Relaxed structures: Be3Al on amorphous SiO2

The learned potential PET-MAD made the oxide and the electrode by melting and quenching. DFT then relaxed the atoms toward forces of 0.1 eV/Å.

A periodic stack of oxide and electrode (Al30Be88O68Si34), relaxed in r2SCAN:
220
Lattice="10.5 0 0 0 10.5 0 0 0 27.3034" pbc="T T T"
O 1.512 1.428 0.233
O 7.459 9.764 0.184
O 5.07 7.627 0.271
Si 0.62 2.796 0.426
O 1.189 9.297 0.439
O 1.293 4.24 0.642
O 0.603 6.754 1.066
Si 6.008 4.8 1.417
Si 1.357 8.101 1.525
O 4.561 5.501 1.644
O 7.316 5.838 1.551
Si 4.371 7.117 1.617
O 10.065 2.683 1.676
Si 7.958 9.812 1.693
O 2.896 7.7 1.782
O 9.486 10.269 1.916
O 6.969 0.337 2.47
O 7.768 8.414 2.496
O 6.492 4.052 2.831
O 5.204 7.692 2.888
O 0.71 8.577 2.931
Si 7.665 5.212 3.049
Si 9.948 3.187 3.219
Si 10.467 9.979 3.19
O 1.09 0.642 3.325
O 9.13 4.599 3.312
Si 6.669 7.819 3.5
O 0.956 3.216 3.872
Si 6.506 0.36 3.987
O 5.093 1.072 4.069
O 7.286 6.435 4.096
O 9.201 2.109 4.153
Si 1.364 1.756 4.473
O 6.374 9.145 4.588
O 9.585 9.986 4.551
O 2.837 1.666 5.014
O 7.457 0.861 5.126
Si 9.132 0.892 5.292
Si 4.299 1.232 5.491
O 0.433 1.351 5.791
O 4.438 10.182 6.07
Si 5.589 9.06 6.174
O 5.196 7.534 6.302
O 4.793 2.323 6.504
O 8.943 0.692 6.943
O 6.651 9.434 7.351
Al 1.087 1.044 7.512
Be 5.696 2.526 7.664
Al 5.678 6.738 7.819
Si 7.681 1.76 7.875
Al 8.403 6.178 7.929
Be 1.775 8.013 8.133
Be 0.263 6.545 8.423
Be 7.456 8.412 8.371
Be 2.652 9.986 8.529
Be 6.347 4.715 8.598
Al 9.21 10.456 8.619
Be 9.972 4.607 8.732
Be 6.47 10.306 8.749
Be 2.342 6.064 8.757
Al 3.106 1.746 8.987
Be 0.712 9.557 8.982
Be 0.892 3.056 9.214
Be 9.147 2.617 9.33
Be 4.47 5.396 9.389
Al 3.705 7.927 9.438
Be 9.469 8.176 9.396
Be 6.827 3.031 9.595
Be 4.83 3.347 9.599
Be 5.515 1.424 9.732
Be 0.625 0.999 9.825
Be 2.829 4.092 9.786
Be 8.147 4.69 9.809
Be 4.4 10.128 9.953
Be 5.852 8.471 10.1
Be 1.03 5.088 10.207
Be 7.695 1.146 10.259
Be 9.635 6.123 10.326
Be 7.801 9.283 10.29
Al 7.398 6.835 10.412
Al 1.055 7.585 10.576
Be 9.873 4.003 10.77
Be 6.326 4.71 10.76
Be 2.956 6.064 10.83
Be 10.201 9.914 10.971
Al 2.222 10.082 11.011
Be 5.112 6.637 11.078
Be 8.064 3.132 11.237
Be 6.152 10.333 11.157
Be 9.648 1.636 11.295
Be 5.968 2.62 11.444
Al 1.429 2.933 11.63
Be 9.084 8.188 11.579
Al 4.148 4.233 11.813
Be 4.511 8.698 11.787
Be 8.394 5.061 11.948
Al 4.239 1.061 12.102
Be 8.256 10.229 12.07
Be 6.929 8.404 12.252
Be 0.011 5.321 12.374
Be 1.839 6.545 12.621
Be 9.622 3.274 12.803
Be 3.92 6.464 12.897
Al 7.604 1.713 13.001
Al 0.644 8.577 12.994
Al 6.338 5.813 13.053
Be 8.802 6.717 13.252
Al 10.2 0.706 13.419
Be 5.304 2.898 13.534
Be 3.054 8.244 13.682
Be 8.825 8.941 13.85
Al 2.273 0.053 13.889
Be 7.746 3.913 13.908
Be 5.213 8.006 13.889
Be 3.048 2.494 13.966
Be 4.035 4.601 14.145
Be 0.426 6.424 14.127
Al 6.403 10.05 14.115
Al 1.37 4.23 14.191
Be 7.208 7.645 14.509
Be 4.628 1.091 14.563
Be 9.552 4.914 14.703
Be 2.546 6.268 14.688
Be 9.152 2.501 14.816
Be 8.429 0.457 15.045
Be 1.187 1.882 15.068
Be 5.989 4.29 15.133
Be 6.679 2.142 15.165
Be 7.622 5.686 15.239
Be 5.634 6.384 15.273
Be 9.205 7.257 15.278
Be 4.109 9.627 15.258
Be 10.128 9.529 15.52
Be 3.946 7.509 15.628
Be 4.38 2.995 15.698
Al 1.735 8.285 15.759
Be 3.052 1.169 15.924
Be 8.041 9.062 15.913
Be 5.792 8.476 16.031
Be 7.946 3.871 16.121
Be 4.063 5.206 16.073
Be 0.729 5.817 16.125
Be 10.111 1.262 16.262
Be 1.24 0.033 16.46
Al 5.307 0.565 16.836
Al 10.432 3.588 16.788
Be 9.111 5.628 16.861
Be 6.335 5.109 17.056
Be 6.061 2.965 17.223
Be 2.466 3.926 17.22
Al 8.113 1.761 17.339
Be 1.548 1.876 17.339
Al 7.375 7.171 17.287
Be 5.006 6.737 17.401
Be 3.85 8.617 17.391
Be 9.466 10.265 17.467
Al 2.611 6.494 17.645
Al 9.872 7.856 17.688
Be 3.012 0.073 17.826
Be 4.487 4.373 17.957
Al 7.313 9.685 18.236
Al 3.744 2.213 18.519
Al 1.567 8.953 18.654
Al 4.871 9.774 19.247
O 8.595 4.326 19.923
Be 2.883 0.041 20.218
O 0.562 2.913 20.184
O 0.581 5.502 20.233
Si 10.149 4.175 20.497
O 2.657 1.482 20.645
O 0.109 0.728 21.327
Si 1.26 1.907 21.275
O 2.291 7.479 21.292
Si 8.089 4.571 21.503
Si 1.489 6.097 21.477
O 9.432 8.371 21.566
O 2.607 4.962 21.802
O 8.131 6.165 21.772
Si 2.332 9.06 21.809
Si 10.024 9.859 22.019
O 6.753 3.874 22.051
O 9.54 4 22.051
Si 9.348 7.005 22.47
O 0.331 6.343 22.577
O 8.614 10.4 22.609
O 1.695 2.689 22.683
O 0.902 9.328 22.701
Si 2.843 3.833 22.949
O 4.355 3.194 22.95
Si 5.953 3.069 23.233
O 3.28 9.314 23.158
O 6.56 1.542 23.264
Si 7.91 0.768 23.745
O 8.937 7.011 24.039
O 9.033 1.84 24.252
O 2.653 4.711 24.33
O 2.155 7.463 24.562
Si 2.703 9.02 24.65
O 6.269 3.715 24.681
O 7.683 10.265 24.995
Si 2.923 6.117 25.087
O 4.514 6.464 25.175
O 1.699 10.12 25.354
O 6.478 8.13 25.509
Si 9.035 6.493 25.568
O 3.975 9.009 25.667
Si 9.293 1.919 25.839
O 7.944 5.313 25.881
O 10.437 5.828 26.048
Si 4.995 7.799 25.972
Si 7.089 3.937 26.051
Si 7.685 9.044 26.053
O 10.411 2.984 26.28
O 8.86 7.942 26.328
O 9.912 0.483 26.396
O 7.918 2.575 26.436
O 2.482 6.011 26.64
Si 0.979 0.067 26.751
Si 1.026 5.679 27.238
O 6.042 4.079 27.295

A periodic stack of oxide and electrode (Al30Be88O68Si34), relaxed in r2SCAN:
220
Lattice="10.5 0 0 0 10.5 0 0 0 25.2405" pbc="T T T"
O 9.091 2.604 0.386
Si 6.59 4.928 0.37
Si 3.871 5.991 0.36
O 3.044 4.625 0.715
Si 0.342 7.136 0.751
O 9.22 7.218 0.81
O 5.418 9.766 0.845
Si 4.104 0.255 0.86
O 0.699 5.564 0.917
O 5.361 5.793 0.912
O 8.032 9.872 0.959
O 3.306 7.279 1.124
O 2.77 9.883 1.125
O 1.004 2.859 1.202
Si 1.625 4.358 1.446
O 7.756 5.01 1.491
Si 10.01 2.361 1.68
O 1.038 8.057 1.921
Si 2.607 8.492 1.898
O 4.189 1.395 2.011
Si 8.418 6.401 1.951
O 9.841 0.809 2.227
Si 8.351 0.102 2.364
O 7.383 1.382 2.543
O 7.249 7.305 2.602
O 9.516 3.371 2.843
O 9.571 6.158 3.04
O 1.718 4.416 3.069
O 5.676 3.245 3.308
O 3.384 8.795 3.318
Si 4.493 2.068 3.459
O 7.991 9.585 3.609
Si 6.793 2.136 3.845
O 3.479 6.306 3.839
Si 7.315 8.133 3.985
O 3.108 2.474 4.188
Si 4.124 7.755 4.313
O 5.545 1.173 4.398
Si 1.894 3.522 4.417
Si 9.472 3.374 4.459
O 5.717 8.062 4.501
Si 9.65 6.325 4.632
O 8.065 2.562 4.786
O 0.479 2.81 4.843
O 0.715 6.742 4.908
Si 2.268 6.243 5.003
O 8.421 7.385 4.982
O 9.336 4.825 5.177
O 2.267 4.696 5.5
O 3.092 7.59 5.693
Be 2.993 7.685 7.323
Be 8.552 8.198 7.455
Al 10.445 9.605 7.609
Al 7.363 1.984 7.683
Be 8.155 10.255 7.85
Be 9.708 1.47 7.952
Al 2.826 3.061 8.017
Al 5.05 6.623 8.02
Be 1.413 1.013 8.176
Al 6.768 4.405 8.172
Be 6.603 8.653 8.162
Be 4.45 9.159 8.16
Be 5.962 0.192 8.326
Be 3.652 0.751 8.279
Be 7.354 6.698 8.335
Be 2.269 9.445 8.397
Be 2.605 5.63 8.471
Be 1.071 7.308 8.546
Be 9.366 6.711 8.618
Be 5.229 2.257 8.976
Be 0.476 2.853 9.034
Be 0.351 5.218 9.082
Be 8.857 2.926 9.487
Be 9.289 8.767 9.723
Al 3.441 7.617 9.849
Be 8.468 5.143 9.866
Al 4.481 4.572 9.952
Al 10.242 0.549 10.093
Be 6.854 1.362 10.113
Be 3.447 2.039 10.075
Be 2.054 4.157 10.054
Be 2.219 0.263 10.18
Be 5.859 7.427 10.196
Al 4.691 0.059 10.408
Be 6.937 3.473 10.413
Be 7.983 7.188 10.424
Be 1.6 6.2 10.588
Be 10.039 6.664 10.579
Al 1.104 8.711 10.696
Al 7.155 9.536 10.726
Be 1.569 2.231 10.822
Be 5.185 2.359 11.185
Al 10.408 4.064 11.213
Be 6.639 5.494 11.341
Be 3.357 3.212 11.746
Al 8.719 1.859 11.801
Be 4.68 8.545 11.791
Be 3.037 1.191 11.924
Be 2.959 5.206 12.001
Be 4.769 6.46 11.965
Be 2.754 7.292 12.071
Be 6.601 1.051 12.152
Be 6.656 7.508 12.182
Al 9.128 8.681 12.217
Be 5.016 4.322 12.296
Al 8.719 5.987 12.541
Be 0.598 7.185 12.487
Al 0.55 0.755 12.771
Be 1.519 2.974 12.887
Al 7.256 3.652 12.963
Al 2.584 9.394 13.09
Be 7.039 9.487 13.187
Be 4.952 2.352 13.293
Al 4.909 10.476 13.275
Be 6.13 5.773 13.558
Be 9.679 3.319 13.687
Be 3.553 6.318 13.771
Al 0.822 5.155 13.871
Be 5.27 7.762 13.901
Be 0.365 9.144 13.965
Be 2.936 1.396 14.085
Al 3.383 3.929 14.322
Be 9.856 7.258 14.259
Al 7.151 1.301 14.382
Be 1.585 7.397 14.515
Be 7.403 7.515 14.555
Be 0.912 2.186 14.834
Be 5.83 3.767 14.928
Be 8.969 5.401 14.939
Al 8.677 9.613 15.032
Be 6.097 9.386 15.068
Be 4.788 5.849 15.341
Be 4.711 1.674 15.396
Be 9.311 1.726 15.445
Be 8.023 3.456 15.379
Be 3.596 7.8 15.447
Be 3.867 10.179 15.357
Be 1.987 9.291 15.543
Be 6.898 5.58 15.683
Be 2.582 5.823 15.654
Be 0.257 0.126 15.785
Be 10.142 3.745 15.75
Be 0.135 8.423 15.936
Be 0.354 6.145 15.96
Be 5.713 7.584 16.121
Be 2.351 1.036 16.223
Be 8.821 7.242 16.306
Be 0.396 2.018 16.837
Be 7.219 8.784 16.847
Be 5.498 10.498 16.846
Be 1.857 7.523 16.918
Al 1.786 3.874 17.035
Al 6.549 2.192 17.061
Be 8.916 2.758 17.303
Al 5.069 4.401 17.315
Be 7.488 4.288 17.391
Be 9.199 9.193 17.48
Al 3.284 9.561 17.595
Al 3.953 6.701 17.674
Al 9.692 5.054 17.826
Be 10.389 7.335 17.804
Be 0.837 9.378 17.758
Be 7.45 0.067 18.021
Al 6.903 6.53 18.044
Be 9.866 0.685 18.229
Be 5.458 8.722 18.179
Be 1.652 0.889 18.305
Be 1.462 5.864 18.468
O 7.099 0.202 19.591
O 2.252 1.5 19.702
O 9.308 1.333 19.816
O 6.773 6.478 19.758
Si 0.477 1.544 20.051
O 1.666 5.575 20.111
Si 6.357 9.184 20.11
O 4.761 2.206 20.257
O 0.387 3.16 20.54
Si 7.905 1.213 20.599
O 7.242 2.668 20.685
Si 3.321 1.846 20.867
Si 1.503 4.152 21.108
O 5.485 4.635 21.104
O 7.675 8.618 21.096
Si 5.764 3.064 21.205
Si 6.463 5.939 21.207
O 0.611 0.599 21.383
O 2.784 3.261 21.486
Si 1.699 6.535 21.519
O 5.696 9.816 21.546
O 3.19 7.075 21.619
O 7.854 5.395 21.854
O 0.697 7.738 21.855
O 3.429 0.688 21.958
O 7.949 0.522 22.068
O 5.679 7.013 22.193
Si 7.145 9.593 22.302
O 1.309 5.183 22.37
O 5.472 2.57 22.738
Si 4.229 7.378 22.826
Si 0.351 0.392 22.942
Si 10.373 8.049 23.234
O 9.889 9.597 23.227
Si 8.487 5.619 23.311
O 9.107 7.093 23.29
O 7.875 2.844 23.379
O 3.916 8.895 23.359
Si 3.29 10.408 23.352
O 10.355 1.835 23.512
O 1.706 10.398 23.665
O 9.62 4.518 23.775
O 7.006 9.158 23.86
Si 6.449 2.461 24.011
O 3.902 6.325 24.022
Si 9.318 2.941 24.061
O 7.226 5.636 24.318
O 0.796 7.696 24.536
O 3.942 0.784 24.572
O 6.62 1.038 24.692
O 6.057 3.464 25.217
Si 6.768 10.038 25.206

A periodic stack of oxide and electrode (Al30Be88O68Si34), relaxed in r2SCAN:
220
Lattice="10.5 0 0 0 10.5 0 0 0 26.994" pbc="T T T"
O 1.918 7.106 0.087
O 6.452 7.445 0.105
O 5.194 5.086 0.325
Si 3.078 8.118 0.58
Si 4.982 3.541 0.762
O 9.109 3.611 0.945
O 6.456 2.914 0.986
Si 10.46 4.513 1.036
Si 5.588 6.477 1.061
O 6.878 9.851 1.14
O 1.307 3.666 1.347
O 4.211 7.272 1.375
O 2.548 9.26 1.577
Si 7.881 2.933 1.758
O 2.284 1.358 2.023
O 3.94 3.47 2.014
O 8.309 1.408 2.055
O 10.232 5.593 2.222
Si 2.414 2.946 2.28
O 6.481 6.099 2.37
Si 7.625 10.487 2.411
Si 2.22 10.381 2.679
O 8.752 9.433 2.873
O 7.594 3.756 3.125
O 0.754 10.076 3.259
O 6.562 0.249 3.601
Si 7.129 5.234 3.588
Si 10.051 6.095 3.749
O 2.121 3.302 3.83
O 10.431 7.653 3.843
Si 10.036 9.2 3.822
O 3.281 10.363 3.896
O 8.479 5.928 4.173
O 4.498 7.33 4.448
O 5.929 5.058 4.689
O 0.63 5.325 4.685
O 10.282 1.703 4.956
Si 1.851 4.335 5.046
Si 6.386 0.193 5.208
Si 4.654 5.888 5.218
O 9.645 9.688 5.329
O 3.268 5.092 5.359
Si 3.51 0.158 5.472
O 4.968 0.901 5.594
O 6.254 9.107 5.614
Si 9.319 0.684 5.838
Si 4.91 8.226 5.777
O 7.718 0.882 5.878
O 2.235 0.949 6.064
Si 0.915 1.873 6.163
O 3.688 9.195 6.183
O 1.381 3.404 6.302
O 5.125 6.761 6.62
O 10.244 1.142 7.195
Al 6.025 6.12 8.315
Al 10.3 7.267 8.429
Be 9.829 1.192 8.838
Al 6.273 3.558 9.089
Al 7.807 8.287 9.144
Al 8.452 5.542 9.189
Al 3.787 7.987 9.361
Be 0.298 4.99 9.508
Be 1.481 8.503 9.509
Be 5.688 9.522 9.513
Al 7.509 0.964 9.591
Be 5.093 1.438 9.609
Be 8.938 3.183 9.586
Be 10.02 9.37 9.653
Be 4.293 5.51 9.802
Be 1.246 0.139 9.888
Be 2.466 4.157 9.894
Be 2.835 1.798 10.005
Be 3.584 10.278 10.063
Be 2.289 6.354 10.228
Al 0.603 2.65 10.377
Be 5.841 7.282 10.409
Be 4.259 3.337 10.569
Be 9.812 0.551 11.032
Be 7.718 4.03 11.101
Al 0.146 7.033 11.157
Be 5.694 0.261 11.298
Be 6.08 2.444 11.38
Be 9.672 4.605 11.427
Be 6.829 8.957 11.364
Be 1.248 4.845 11.487
Be 2.497 8.462 11.522
Be 4.668 8.884 11.485
Al 5.762 5 11.627
Al 7.972 6.649 11.645
Be 4.077 6.893 11.594
Be 0.524 9.369 11.582
Be 4.134 1.554 11.67
Be 8.95 2.471 11.727
Be 9.01 8.904 11.664
Be 2.506 2.98 11.788
Be 3.338 4.921 11.754
Al 2.047 0.59 12.065
Al 7.841 0.483 12.518
Be 2.26 6.569 12.6
Be 5.854 7.474 12.693
Be 5.684 1.3 13.143
Be 7.228 3.181 13.064
Al 4.38 3.304 13.325
Be 0.845 8.071 13.319
Be 7.643 8.685 13.258
Be 5.757 9.597 13.257
Be 3.901 8.053 13.429
Al 10.403 1.49 13.456
Be 4.41 5.837 13.495
Be 9.309 3.653 13.568
Al 0.327 5.567 13.626
Be 3.878 0.028 13.696
Be 9.638 9.565 13.75
Al 6.915 5.699 13.992
Be 2.284 1.671 14.191
Al 8.967 7.288 14.4
Be 6.112 2.436 14.787
Be 0.737 3.35 14.759
Al 1.323 9.909 14.84
Be 5.64 0.418 15.018
Be 6.402 8.201 14.978
Be 7.673 3.77 15.131
Al 2.286 7.246 15.137
Be 7.832 9.774 15.233
Be 4.712 6.878 15.367
Be 9.388 2.508 15.476
Be 4.382 9.07 15.528
Be 9.64 0.339 15.558
Be 9.709 4.625 15.583
Al 5.305 4.439 15.66
Be 3.381 0.522 15.893
Be 0.858 1.542 15.913
Be 1.279 5.05 15.99
Al 2.791 3.005 16.106
Be 9.741 8.816 16.081
Be 7.62 1.363 16.183
Be 10.254 6.669 16.207
Be 3.257 5.44 16.551
Al 7.899 5.709 16.601
Be 6.275 10.059 16.809
Be 0.284 3.297 16.949
Be 7.799 8.175 16.857
Be 2.487 9.15 16.853
Al 5.343 2.047 16.993
Be 5.701 7.928 16.985
Be 8.547 3.455 17.249
Be 3.633 7.453 17.201
Be 9.545 1.545 17.371
Be 1.561 6.606 17.445
Be 8.504 10.12 17.363
Be 10.256 5.172 17.541
Be 5.107 5.968 17.508
Al 0.478 10.193 17.708
Be 4.345 4.086 17.855
Be 4.345 9.378 17.865
Be 1.97 4.232 18.072
Be 2.8 0.336 18.163
Be 1.349 1.944 18.217
Be 6.648 4.294 18.216
Al 9.869 7.79 18.292
Be 7.182 1.258 18.386
Be 3.43 2.263 18.698
Be 3.274 5.91 18.687
Be 4.998 0.638 18.85
Al 7.242 6.748 18.916
Be 2.571 8.12 18.941
Be 4.799 7.528 19.016
Al 6.598 9.311 18.978
O 9.036 6.787 19.666
Al 5.472 2.748 19.837
Be 3.361 4.079 19.773
Al 5.306 5.362 19.913
Si 0.899 8.628 20.486
Be 3.345 6.848 20.611
O 0.609 2.001 20.746
O 10.338 4.681 20.744
Si 9.8 6.203 20.994
O 9.847 9.269 20.98
O 1.77 9.935 21.195
Si 10.294 3.237 21.443
O 0.562 7.152 21.37
O 8.763 2.774 21.535
Si 1.248 0.844 21.755
O 6.215 2.506 21.851
O 7.969 0.26 22.106
O 8.643 6.106 22.141
Si 7.714 1.821 22.259
O 3.393 6.928 22.287
Si 9.369 9.938 22.348
O 2.402 1.701 22.538
O 6.251 7.246 22.698
O 0.023 0.501 22.809
O 2.834 4.393 22.834
O 0.431 3.402 22.96
Si 7.432 6.204 23.175
Si 4.75 7.432 23.217
Si 1.976 3.071 23.299
Si 6.234 3.253 23.383
O 6.681 4.787 23.393
Si 2.97 5.816 23.548
O 9.08 8.919 23.563
O 4.459 8.918 23.735
O 7.487 2.295 23.827
O 4.88 2.993 24.167
O 4.348 6.269 24.318
O 1.773 6.007 24.591
O 8.034 6.762 24.579
O 2.372 2.816 24.855
Si 8.996 8.04 24.896
O 3.907 0.645 24.993
Si 3.857 2.237 25.168
Si 4.488 9.666 25.175
O 10.46 7.593 25.374
O 6.006 9.699 25.701
Si 0.97 6.486 25.926
O 3.622 8.83 26.237
O 8.406 8.879 26.151
O 0.176 5.252 26.607
O 4.264 2.637 26.652
Si 6.937 8.961 26.793

A periodic stack of oxide and electrode (Al30Be88O68Si34), relaxed in r2SCAN:
220
Lattice="10.5 0 0 0 10.5 0 0 0 27.9367" pbc="T T T"
O 4.331 1.986 0.038
O 4.876 9.234 0.008
O 7.51 9.069 0.524
Si 8.924 8.284 0.797
Si 6.046 9.472 1.077
O 2.296 0.86 1.151
O 9.823 9.445 1.429
Si 4.977 1.892 1.515
O 5.831 0.522 1.64
O 9.145 6.989 1.8
O 5.61 3.333 2.031
O 5.918 8.338 2.196
O 0.232 1.089 2.427
O 1.275 6.697 2.374
O 3.382 4.973 2.451
O 3.704 2.193 2.637
Si 1.854 1.35 2.663
Si 9.771 10.373 2.726
Si 10.231 6.317 2.824
O 10.159 4.692 2.911
Si 4.299 3.746 2.974
Si 2.659 6.289 3.13
O 8.307 0.464 3.185
O 3.765 7.455 3.257
O 1.466 2.804 3.41
Si 5.276 7.943 3.583
O 2.397 0.172 3.679
Si 0.067 3.487 3.94
O 10.319 9.52 3.991
O 9.185 2.683 4.265
O 9.921 6.805 4.345
O 6.172 6.827 4.365
O 4.614 4.016 4.514
O 5.383 9.282 4.489
Si 8.243 1.378 4.551
O 2.207 5.998 4.644
O 6.689 1.71 4.962
Si 2.699 0.126 5.273
O 3.833 1.314 5.407
O 0.57 4.06 5.391
Si 10.268 9.973 5.548
O 9.018 0.507 5.707
O 1.198 0.162 5.948
Si 1.622 5.171 5.883
Si 9.701 7.051 5.916
Si 5.372 1.538 5.963
Si 6.505 6.698 5.967
O 3.419 9.348 6.034
Si 4.572 4.275 6.129
Si 5.059 9.286 6.089
O 8.133 6.612 6.218
O 9.944 8.592 6.345
O 5.661 5.418 6.481
O 3.012 4.61 6.563
O 0.551 6.252 6.672
O 5.805 7.988 6.704
O 5.653 0.142 6.759
O 5.17 2.916 6.794
Be 0.68 6.423 8.413
Al 10.386 2.28 8.468
Al 7.861 1.214 9.06
Al 9.025 5.625 9.187
Be 9.975 8.012 9.34
Be 0.557 4.453 9.475
Al 1.605 0.709 9.682
Al 2.635 3.283 9.666
Be 4.738 4.705 9.716
Be 2.522 5.764 9.716
Al 1.917 8.188 9.654
Be 7.824 7.583 9.875
Al 3.981 10.119 9.998
Be 6.574 3.248 10.136
Be 6.855 5.575 10.119
Be 8.999 3.1 10.228
Al 4.747 7.044 10.32
Be 6.337 9.332 10.266
Be 8.549 9.529 10.268
Be 9.731 1.083 10.649
Be 5.864 1.166 10.644
Be 0.421 6.377 10.633
Be 0.185 9.658 10.845
Be 0.622 2.82 10.981
Be 4.542 2.991 11.025
Be 7.758 1.775 11.378
Be 9.605 7.962 11.438
Be 9.979 4.533 11.458
Be 1.535 4.712 11.49
Be 3.578 4.887 11.541
Be 8.684 6.2 11.503
Be 7.771 4.152 11.673
Be 5.705 4.707 11.668
Be 2.373 6.627 11.921
Be 7.543 8.334 11.967
Be 2.475 10.071 12.005
Be 0.645 0.915 12.118
Be 2.633 2.961 12.194
Be 1.029 8.186 12.239
Be 6.85 10.445 12.244
Be 9.431 2.603 12.277
Be 6.198 2.72 12.334
Al 4.907 9.058 12.393
Be 6.991 6.148 12.642
Al 4.33 1.248 12.684
Be 0.115 6.197 12.69
Al 9.229 9.862 12.756
Be 4.502 3.758 13.144
Al 4.708 6.35 13.26
Be 2.847 8.313 13.299
Al 0.832 3.593 13.441
Be 8.826 7.292 13.448
Be 2.726 5.004 13.47
Al 8.923 4.808 13.55
Be 1.216 9.861 13.64
Be 1.976 1.323 13.691
Be 6.555 4.35 13.689
Al 7.785 1.527 13.82
Be 1.552 6.896 14.066
Be 3.294 10.157 14.231
Al 6.764 8.224 14.27
Be 9.615 2.631 14.369
Be 5.643 2.621 14.529
Be 10.098 0.556 14.669
Be 4.402 8.371 14.819
Al 5.628 0.217 14.852
Be 7.339 5.974 14.909
Al 3.154 3.174 15.027
Be 10.128 6.192 15.128
Be 3.294 6.522 15.206
Al 10.32 8.641 15.205
Be 7.976 3.685 15.314
Be 1.595 5.093 15.331
Be 2.367 8.552 15.335
Be 0.765 2.24 15.616
Be 5.427 6.761 15.841
Al 1.515 0.117 15.92
Be 10.075 3.965 15.882
Al 8.022 10.103 15.982
Be 9.137 1.923 16.164
Al 5.936 4.288 16.24
Be 1.417 7.003 16.247
Be 6.923 1.981 16.257
Be 4.818 1.99 16.494
Be 7.567 7.529 16.473
Be 5.704 8.927 16.507
Be 3.883 10.37 16.556
Be 8.63 5.542 16.715
Be 2.679 1.826 16.936
Be 1.561 3.652 16.965
Be 3.614 7.59 17.043
Be 0.405 5.387 17.111
Be 2.578 5.503 17.223
Be 9.916 7.264 17.166
Be 1.294 8.815 17.288
Be 5.999 0.358 17.394
Be 8.053 3.473 17.405
Be 4.662 5.704 17.602
Be 8.184 1.095 17.986
Be 10.157 3.06 17.965
Be 5.852 7.367 18.116
Be 7.108 9.109 18.148
Al 3.82 3.593 18.158
Be 2.06 0.185 18.307
Be 6.228 2.349 18.312
Al 9.642 9.278 18.429
Be 4.172 1.177 18.46
Be 8.099 7.19 18.556
Al 4.544 9.327 18.712
Be 1.678 2.292 18.84
Al 6.732 5.177 18.776
Al 1.318 7.103 18.752
Al 9.402 5.263 19.192
Al 1.516 4.624 19.274
Be 10.336 1.11 19.428
Be 6.575 0.59 19.618
Al 8.173 2.839 19.752
Be 10.441 3.255 20.227
Si 10.162 9.245 20.796
O 6.995 0.097 20.949
O 10.296 0.492 21.02
O 6.403 8.07 21.492
O 1.08 8.84 21.528
O 8.921 8.924 21.834
Si 7.348 9.368 21.876
O 4.716 5.989 22.027
O 2.156 6.499 21.994
O 3.775 8.487 22.01
O 0.472 2.725 22.145
Si 5.111 7.561 22.295
Si 2.216 8.089 22.346
Si 10.431 1.2 22.473
O 2.763 4.054 22.537
Si 3.295 5.573 22.695
Si 1.339 3.662 23.203
O 7.009 9.724 23.438
O 0.866 0.343 23.53
O 9.149 1.103 23.502
O 0.474 4.955 23.669
O 5.469 7.667 23.88
O 1.996 8.193 23.963
O 3.364 5.967 24.281
O 1.608 2.796 24.53
Si 10.113 0.311 24.626
Si 6.307 8.852 24.588
O 9.415 6.55 25.067
Si 2.563 7.146 25.076
O 9.729 9.33 25.113
Si 0.141 5.492 25.183
O 5.262 9.751 25.436
O 7.421 8.2 25.565
Si 9.01 7.991 25.723
O 1.359 6.356 25.823
O 10.354 1.348 25.862
Si 0.777 2.698 25.923
O 10.453 4.111 26.068
O 3.402 7.983 26.171
Si 4.124 9.39 26.526
O 3.037 0.096 26.646
O 1.868 2.488 27.088
O 9.428 7.85 27.276
Si 2.851 1.345 27.666
